Relaxed structures: amorphous Si50Al30Ge20 oxide

A learned potential made each cell by melting and quenching, and DFT then relaxed it at 0 K.

A cell of the glass, with its volume free (Al10Ge7O63Si17), relaxed in r2SCAN+rVV10:
97
Lattice="11.1511 0 0 0 11.1511 0 0 0 11.1511" pbc="T T T"
O 4.118 2.81 0.298
O 0.426 6.444 0.499
O 10.202 10.91 0.469
Al 8.822 0.918 0.78
O 6.424 4.558 0.851
O 8.92 5.492 1.045
O 1.221 9.913 1.016
Al 2.981 1.563 1.109
Si 11.091 2.72 1.118
Si 2.833 9.61 1.159
Si 5.111 3.72 1.281
O 1.216 1.709 1.385
Ge 10.548 5.674 1.658
O 3.4 11.104 1.718
Al 0.172 0.241 1.837
O 10.051 1.715 1.876
O 0.12 4.098 1.894
O 4.037 4.774 1.947
Si 7.643 4.959 1.892
O 7.694 0.725 2.117
O 5.593 2.582 2.349
O 3.206 8.86 2.543
O 8.115 3.622 2.695
O 7.153 6.118 2.919
Ge 7.234 2.115 3.025
O 3.195 2.254 2.961
Ge 3.155 3.989 3.227
O 10.562 6.521 3.157
Al 3.61 10.35 3.347
O 0.474 11.022 3.509
O 1.788 4.771 3.872
O 4.816 0.177 4.084
Al 4.817 2.02 4.317
O 4.415 3.88 4.539
Si 7.231 6.618 4.47
O 6.589 2.063 4.622
O 7.048 8.249 4.563
Si 10.278 6.55 4.747
O 2.624 10.464 4.898
O 8.715 6.153 5.033
Si 1.084 11.08 4.968
O 5.961 5.934 5.224
O 10.469 8.099 5.189
Si 1.792 5.112 5.496
O 0.288 5.754 5.596
Si 4.675 5.086 5.685
O 3.254 5.924 5.675
O 1.073 1.338 5.8
Al 4.173 11.059 5.761
O 3.874 1.625 5.935
Ge 6.76 9.154 6.057
O 0.248 10.269 6.169
O 2.005 3.85 6.425
O 5.198 9.841 6.356
O 8.028 10.315 6.399
Si 10.989 8.706 6.574
Al 2.439 2.247 6.893
O 5.003 4.284 7.03
O 1.199 8.043 7.112
O 6.873 7.844 7.177
Al 0.353 0.722 7.426
O 9.915 8.543 7.739
O 2.143 0.41 7.835
O 9.922 0.336 7.931
Si 8.401 10.985 7.852
O 7.386 1.053 8.134
O 0.545 2.352 8.157
O 3.391 8.596 8.243
O 3.357 2.362 8.596
O 8.914 3.163 8.591
Si 5.524 4.486 8.566
O 6.419 5.789 8.589
Si 1.841 8.273 8.588
Si 6.758 7.325 8.688
Si 3.113 0.788 9.112
O 6.341 3.2 9.105
Ge 10.571 3.321 9.071
O 10.883 5.052 9.078
O 8.234 9.901 9.072
O 4.453 10.993 9.104
Si 7.669 2.276 9.17
Si 9.162 8.556 9.194
O 1.864 6.884 9.408
O 8.206 7.292 9.371
O 1.164 9.516 9.39
O 4.296 4.784 9.538
Ge 4.4 9.268 9.472
O 5.814 8.303 9.594
Al 3.276 3.509 9.975
Ge 0.97 5.635 10.18
O 10.124 8.485 10.444
O 2.566 0.96 10.591
O 7.986 1.685 10.635
O 1.82 4.173 10.599
O 10.596 2.774 10.752
Al 0.103 9.701 10.782
O 3.581 9.075 11.019

A cell of the glass, with its volume free (Al10Ge7O63Si17), relaxed in r2SCAN+rVV10:
97
Lattice="11.2955 0 0 0 11.2955 0 0 0 11.2955" pbc="T T T"
Si 7.994 5.896 0.067
O 7.116 9.166 0.16
Si 4.315 4.128 0.258
O 7.905 4.326 0.396
Si 1.448 4.883 0.489
O 0.846 3.418 0.553
Si 5.559 9.251 0.583
Al 8.687 9.742 0.586
O 0.646 10.358 0.705
O 9.127 1.943 0.83
O 3.815 2.851 1.09
O 5.03 7.763 1.062
O 5.126 5.147 1.207
O 3.032 0.048 1.27
O 7.404 6.655 1.457
O 9.42 8.434 1.547
O 1.563 5.77 1.783
Si 5.64 6.529 1.822
Si 1.79 10.245 1.795
O 5.501 10.278 1.838
O 2.159 8.675 1.977
O 8.373 11.052 1.96
Ge 3.351 1.616 2.195
Si 9.16 1.204 2.262
Si 8.346 7.781 2.492
O 10.687 0.976 2.708
Ge 1.598 7.211 2.76
O 1.833 2.101 2.86
Al 6.882 10.408 2.867
O 7.374 8.78 3.222
O 1.433 10.856 3.253
O 4.585 1.445 3.351
O 5.695 6.574 3.4
Si 0.778 1.044 3.52
O 8.478 2.004 3.483
O 9.949 4.245 3.608
O 7.261 4.289 3.645
O 8.694 6.652 3.616
O 0.071 7.114 3.552
O 2.882 6.78 3.845
Al 10.256 5.892 4.032
Si 8.582 3.495 4.138
Al 7.049 5.886 4.173
O 6.563 11.259 4.297
Si 5.188 0.666 4.653
O 0.652 1.424 5.063
O 4.063 10.898 5.18
Si 2.839 6.987 5.437
O 5.48 1.819 5.747
O 8.538 3.663 5.773
O 7.314 6.355 5.849
O 2.828 8.562 5.773
O 10.218 5.8 5.893
O 1.517 6.249 6.037
O 4.175 6.27 6.027
Si 3.922 9.682 6.25
O 0.589 3.762 6.355
O 5.347 8.934 6.398
Ge 1.364 2.189 6.484
O 3.083 2.473 6.488
Al 8.583 5.201 6.542
Si 0.346 5.328 6.624
Al 6.462 7.719 6.75
Si 4.643 2.499 6.928
O 5.085 4.052 7.114
Si 4.487 5.504 7.426
O 1.033 0.906 7.594
O 3.341 10.315 7.623
O 5.789 6.38 7.958
O 7.611 7.958 8.057
O 0.169 5.603 8.215
O 5.058 1.737 8.296
O 8.445 5.457 8.289
O 3.221 5.622 8.362
Ge 2.068 11.113 8.51
Si 7.285 6.555 8.752
O 1.48 3.349 9.079
Al 1.885 5.005 9.216
O 0.892 9.971 9.171
O 7.566 2.33 9.668
Al 10.424 5.422 9.685
Ge 5.811 2.156 9.81
O 2.779 0.622 9.862
O 10.106 3.657 10.013
O 11.121 1.127 10.257
Al 0.437 2.691 10.28
O 5.194 3.753 10.26
O 6.878 6.348 10.282
Ge 11.21 10.726 10.432
O 0.741 5.671 10.515
O 9.61 10.139 10.52
Ge 8.668 2.99 10.843
O 9.419 6.316 10.792
O 4.497 9.673 10.753
Al 3.981 11.294 10.917
O 5.39 1.016 11.013
O 2.942 4.865 11.012

A cell of the glass, with its volume free (Al10Ge7O63Si17), relaxed in r2SCAN+rVV10:
97
Lattice="10.9603 0 0 0 10.9603 0 0 0 10.9603" pbc="T T T"
Al 4.157 6.485 0.066
O 3.739 8.163 0.141
Si 3.772 9.758 0.076
Ge 7.715 0.949 0.233
O 9.232 0.047 0.426
O 0.86 3.809 0.596
O 7.085 4.379 0.809
Si 1.865 2.622 1.042
Si 10.52 4.647 1.053
O 1.5 7.262 1.121
O 8.811 7.837 1.335
O 3.263 3.312 1.449
Al 6.249 5.759 1.39
O 4.133 10.564 1.384
O 9.459 3.521 1.533
O 4.503 5.563 1.613
O 7.448 1.819 1.745
Si 7.878 3.395 1.788
O 1.311 1.782 2.303
O 10.863 5.624 2.332
Si 3.63 4.48 2.509
Si 1.272 6.498 2.511
O 6.545 6.923 2.634
Ge 7.992 7.808 2.823
O 2.368 5.386 2.944
Al 4.466 10.656 3.084
O 7.529 4.109 3.238
O 6.087 0.04 3.576
O 8.117 9.347 3.611
O 1.196 10.244 3.564
Al 1.823 0.882 3.677
O 4.423 3.822 3.721
O 1.214 7.57 3.717
O 4.002 9.143 3.85
O 3.603 1.085 3.868
O 8.744 6.592 4.088
Si 8.373 4.886 4.35
O 9.828 4.182 4.418
Si 0.907 8.961 4.463
Si 7.02 10.143 4.541
Al 4.438 2.489 4.831
O 10.292 8.816 4.929
Si 4.611 8.763 5.291
O 6.232 8.937 5.293
O 1.208 3.669 5.43
Ge 9.659 7.338 5.525
O 1.56 1.001 5.6
O 7.612 0.147 5.746
O 5.984 2.287 5.702
Si 10.804 4.521 5.652
O 7.719 4.953 5.765
O 10.901 6.153 5.815
O 4.305 7.279 5.805
O 1.611 9.133 5.947
O 3.446 2.542 6.267
O 4.128 10.033 6.285
Si 1.883 2.512 6.37
O 5.134 4.727 6.45
Ge 2.477 10.538 6.483
Si 6.858 1.279 6.649
O 8.459 7.662 6.729
Al 6.675 4.012 6.769
Si 4.499 6.114 6.942
O 10.168 4.018 7.038
O 7.782 2.488 7.266
O 2.969 5.835 7.435
O 1.189 2.545 7.839
O 6.068 0.662 7.937
O 2.518 0.223 8.083
O 5.466 6.664 8.121
Ge 7.99 8.501 8.17
O 6.384 9.108 8.329
Si 0.091 3.672 8.369
O 7.227 4.562 8.51
O 8.981 9.873 8.561
O 0.916 4.962 8.804
Si 2.199 5.952 8.848
Al 8.259 3.15 8.885
O 1.678 7.456 9.125
Si 5.933 10.483 9.083
Al 6.655 6.074 9.209
O 0.066 0.316 9.289
O 9.932 3.135 9.359
O 8.149 7.217 9.425
Ge 1.744 0.472 9.604
O 4.429 10.329 9.666
O 7.493 2.147 10.016
O 3.184 5.51 10.046
Ge 9.906 10.182 10.014
O 10.575 8.579 10.448
O 6.763 10.602 10.495
O 2.215 1.744 10.647
Al 1.444 8.203 10.645
O 2.104 9.947 10.642
O 5.918 6.452 10.752
Al 9.38 7.225 10.795
O 9.943 5.621 10.868

A cell of the glass, with its volume free (Al10Ge7O63Si17), relaxed in r2SCAN+rVV10:
97
Lattice="11.0489 0 0 0 11.0489 0 0 0 11.0489" pbc="T T T"
O 10.524 9.077 0.005
O 6.164 4.483 0.298
O 9.894 1.966 0.401
Si 1.791 5.633 0.418
O 4.918 0.687 0.517
Si 0.222 7.991 0.93
O 3.721 3.145 1.091
Al 7.487 10.051 1.49
Si 7.016 4.369 1.655
Si 9.057 1.856 1.776
O 8.006 3.1 1.78
O 7.879 5.753 1.809
O 10.271 6.935 1.838
O 8.159 8.482 1.798
O 8.338 0.434 1.924
Al 4.623 0.011 2.037
O 1.687 5.515 2.021
O 1.051 8.683 2.09
O 3.135 10.25 2.225
O 1.831 1.982 2.321
Si 8.622 7.075 2.305
Si 3.264 2.68 2.625
O 6.031 10.101 2.669
O 5.849 4.233 2.807
O 10.244 2.041 2.859
O 4.46 1.548 3.017
Al 0.339 5.899 2.975
Si 1.814 9.805 2.978
Si 0.625 1.514 3.342
O 0.695 10.937 3.297
O 10.394 4.723 3.784
O 3.089 3.601 3.936
O 8.692 6.977 3.927
Si 6.307 9.764 4.292
O 0.766 6.838 4.378
O 2.168 9.074 4.381
Ge 6.001 4.137 4.542
O 7.926 9.584 4.534
O 5.5 8.412 4.67
Al 4.779 1.313 4.787
O 0.948 2.061 4.831
O 7.699 3.776 4.77
O 3.244 0.517 4.991
O 5.802 5.791 5.038
O 5.937 0.063 5.07
O 9.091 1.273 5.113
O 3.378 6.857 5.116
Si 1.971 7.637 5.084
O 5.177 2.885 5.41
Al 2.075 3.278 5.362
Ge 8.869 7.811 5.412
Ge 10.668 4.993 5.461
Si 4.94 7.086 5.455
O 10.048 9.183 5.648
Al 8.867 10.681 5.604
Ge 8.415 2.657 5.884
O 1.212 4.642 5.992
O 9.775 6.407 6.277
Ge 2.306 0.524 6.402
O 9.551 3.937 6.567
O 1.491 8.002 6.609
O 7.658 8.099 6.587
O 0.675 10.941 6.566
O 2.645 2.262 6.879
Ge 0.325 9.244 6.879
O 5.1 7.211 7.07
O 7.374 2.144 7.201
O 8.526 10.79 7.282
O 3.104 10.559 7.6
Al 9.15 5.387 7.699
Ge 6.688 7.291 7.808
Si 7.635 0.788 8.106
O 7.539 5.812 8.127
O 10.709 8.96 8.447
O 6.271 0.055 8.599
Al 2.928 2.769 8.577
O 1.811 4.034 8.645
O 10.439 5.347 8.805
O 10.642 2.787 9.128
O 6.52 8.394 9.107
Si 3.066 10.544 9.215
Si 0.38 4.202 9.346
O 8.397 1.342 9.421
O 10.768 0.267 9.649
O 2.934 1.151 9.582
Si 6.013 9.852 9.64
O 4.283 3.214 9.667
Si 0.147 9.793 9.757
O 1.772 9.794 9.826
O 4.376 9.807 9.757
Si 9.903 1.599 9.911
Al 4.036 1.878 10.833
O 0.774 4.487 10.901
O 3.304 5.633 10.946
Al 4.491 4.423 10.999
O 1.112 7.067 11.033
O 6.824 10.028 10.98

A cell of the glass, with its volume free (Al12Ge6O66Si18), relaxed in r2SCAN+rVV10:
102
Lattice="11.2238 0 0 0 11.2238 0 0 0 11.2238" pbc="T T T"
O 11.1 7.044 0.373
O 9.165 8.956 0.648
O 1.534 0.476 0.724
O 9.728 3.336 0.837
O 5.774 5.921 0.806
Al 9.473 7.147 0.811
Ge 4.281 9.828 0.913
Si 1.288 10.129 0.927
O 1.695 5.212 1.111
O 2.646 9.294 1.156
Al 2.184 3.621 1.363
O 5.276 8.449 1.664
Al 5.262 6.65 2.24
O 4.922 10.849 2.24
Si 10.272 3.415 2.324
O 0.452 9.837 2.294
O 0.708 2.953 2.37
O 3.553 3.415 2.367
Al 8.779 9.225 2.432
O 9.334 7.49 2.622
O 9.337 10.81 2.836
O 10.065 4.854 2.955
O 9.582 2.239 3.236
O 3.785 6.816 3.163
Ge 5.619 9.506 3.181
O 7.294 9.291 3.312
O 6.388 6.055 3.481
Si 9.653 0.748 3.84
Si 0.911 10.316 3.752
Al 9.767 6.292 3.87
O 2.441 10.658 3.88
Al 0.999 2.233 3.994
Si 3.56 3.56 3.957
O 0.155 0.611 4.07
O 2.721 2.117 4.416
O 2.519 4.674 4.468
O 4.699 8.891 4.524
O 4.996 3.775 4.629
Si 3.885 7.45 4.637
O 0.275 6.502 4.654
O 0.293 9.218 4.764
Ge 5.83 5.322 4.968
Al 3.181 0.477 5.052
O 0.207 3.366 5.051
O 4.865 0.475 5.249
Al 1.034 4.957 5.194
O 9.035 0.628 5.311
O 2.439 7.763 5.334
O 8.984 6.228 5.379
Si 0.853 7.857 5.453
O 4.671 6.463 5.663
O 6.933 4.894 6.226
O 6.924 10.6 6.343
O 2.249 0.289 6.486
O 9.245 9.459 6.52
Si 8.491 10.904 6.536
Si 5.695 0.413 6.603
Si 8.465 5.309 6.601
Al 10.901 3.298 6.779
O 9.349 3.967 6.798
O 0.892 4.737 6.983
O 0.27 7.807 6.964
O 6.266 1.745 7.306
O 0.323 1.859 7.428
Si 1.185 0.533 7.642
Ge 10.495 9.063 7.667
O 8.856 0.422 7.921
O 0.258 10.467 7.874
O 4.768 11.176 7.949
O 8.522 6.139 8.024
O 2.798 6.289 8.047
Si 1.854 5.008 8.302
O 2.693 3.61 8.493
O 3.114 8.905 8.496
Al 5.749 1.233 8.911
Al 3.537 10.485 9
O 2.099 0.533 9.088
Si 3.347 7.438 9.094
O 9.854 8.665 9.242
Si 8.432 0.65 9.479
Si 8.349 5.556 9.545
O 4.925 7.166 9.462
O 6.822 4.936 9.59
O 0.92 5.241 9.59
O 6.912 0.272 9.734
O 4.656 2.216 9.733
O 9.554 4.473 9.721
O 8.591 2.18 9.932
Si 3.562 3.329 9.854
O 11.204 2.315 10.175
O 4.049 4.748 10.377
Ge 5.491 5.757 10.365
O 9.479 11.048 10.395
Al 1.405 1.437 10.522
Si 9.823 3.07 10.455
O 2.509 7.307 10.491
Si 10.028 9.564 10.592
O 4.326 10.491 10.565
O 8.437 6.543 10.814
O 0.384 9.636 10.911
O 2.48 2.79 11.014
Ge 1.255 6.222 11.029

A cell of the glass, with its volume free (Al10Ge7O63Si17), relaxed in r2SCAN+rVV10:
97
Lattice="11.1847 0 0 0 11.1847 0 0 0 11.1847" pbc="T T T"
O 9.798 8.578 0.116
Si 2.432 10.46 0.082
O 0.437 3.964 0.178
O 3.068 8.962 0.226
Ge 3.924 6.011 0.252
O 2.696 2.904 0.438
O 7.442 7.206 0.501
O 5.634 11.025 0.536
O 6.848 4.427 0.699
O 9.482 5.974 0.841
Si 5.903 1.318 1.089
Al 10.376 4.522 1.254
O 2.652 5.514 1.437
O 4.799 6.963 1.428
O 2.54 0.058 1.466
Al 1.717 3.959 1.525
O 7.403 1.587 1.576
Al 3.044 1.658 1.611
Al 7.848 5.467 1.554
Al 6.336 7.679 1.782
O 8.886 3.924 2.06
O 4.788 1.809 2.314
O 0.342 4.583 2.569
O 6.707 9.129 2.615
O 1.81 2.376 2.67
Si 8.043 2.629 2.653
O 4.518 4.473 2.834
O 7.131 6.408 2.854
Al 3.381 5.815 3.19
Si 5.163 3.153 3.403
O 9.065 1.783 3.489
O 6.781 3.242 3.462
O 3.05 7.446 3.758
O 0.007 0.504 3.864
O 8.735 10.345 3.929
Si 1.108 1.685 4.037
Si 7.229 9.735 3.991
Si 0.707 4.529 4.205
O 2.247 4.91 4.189
Si 9.606 0.511 4.349
Al 6.964 6.528 4.579
O 6.197 10.827 4.615
O 0.45 3 4.71
O 2.386 1.104 4.835
O 4.58 2.629 4.775
O 10.85 5.498 4.909
O 5.389 5.969 5.067
O 7.082 8.377 5.072
O 3.985 9.549 5.244
Ge 2.9 8.176 5.311
O 8.35 6.119 5.42
Si 3.539 1.827 5.717
Si 5.125 10.514 5.826
O 9.415 0.823 5.876
Si 9.605 5.291 5.949
O 1.337 8.735 5.982
O 9.212 3.783 6.135
O 4.432 0.659 6.414
Si 4.839 6.217 6.583
O 3.49 7.1 6.561
O 2.858 2.902 6.686
Al 8.932 2.219 6.82
Si 6.898 8.44 6.793
O 6.02 9.774 6.977
O 7.199 1.979 7.062
O 6.081 7.115 7.238
O 10.191 6.114 7.26
O 4.489 4.904 7.429
O 8.376 8.514 7.424
Ge 1.149 9.407 7.601
O 0.655 11.056 7.582
Si 3.542 3.677 7.961
Ge 9.606 7.47 8.108
O 9.995 2.2 8.183
O 2.654 9.063 8.41
Ge 6.244 2.085 8.458
O 4.561 2.554 8.52
O 10.969 8.563 8.613
Ge 10.903 0.892 8.793
O 2.378 4.031 8.997
O 6.094 0.489 9.21
O 6.902 3.44 9.425
O 8.939 6.791 9.56
O 9.801 10.968 9.577
O 5.164 9.235 9.716
O 0.943 1.57 9.811
Ge 3.554 8.488 9.789
O 3.39 6.777 9.945
Si 5.104 10.826 10.142
O 3.507 0.028 10.217
Al 1.574 3.088 10.198
Al 10.633 9.633 10.23
O 4.711 4.756 10.533
Si 5.993 3.806 10.712
O 0.983 10.178 10.683
Si 8.952 7.266 11.094
O 5.416 2.349 11.167
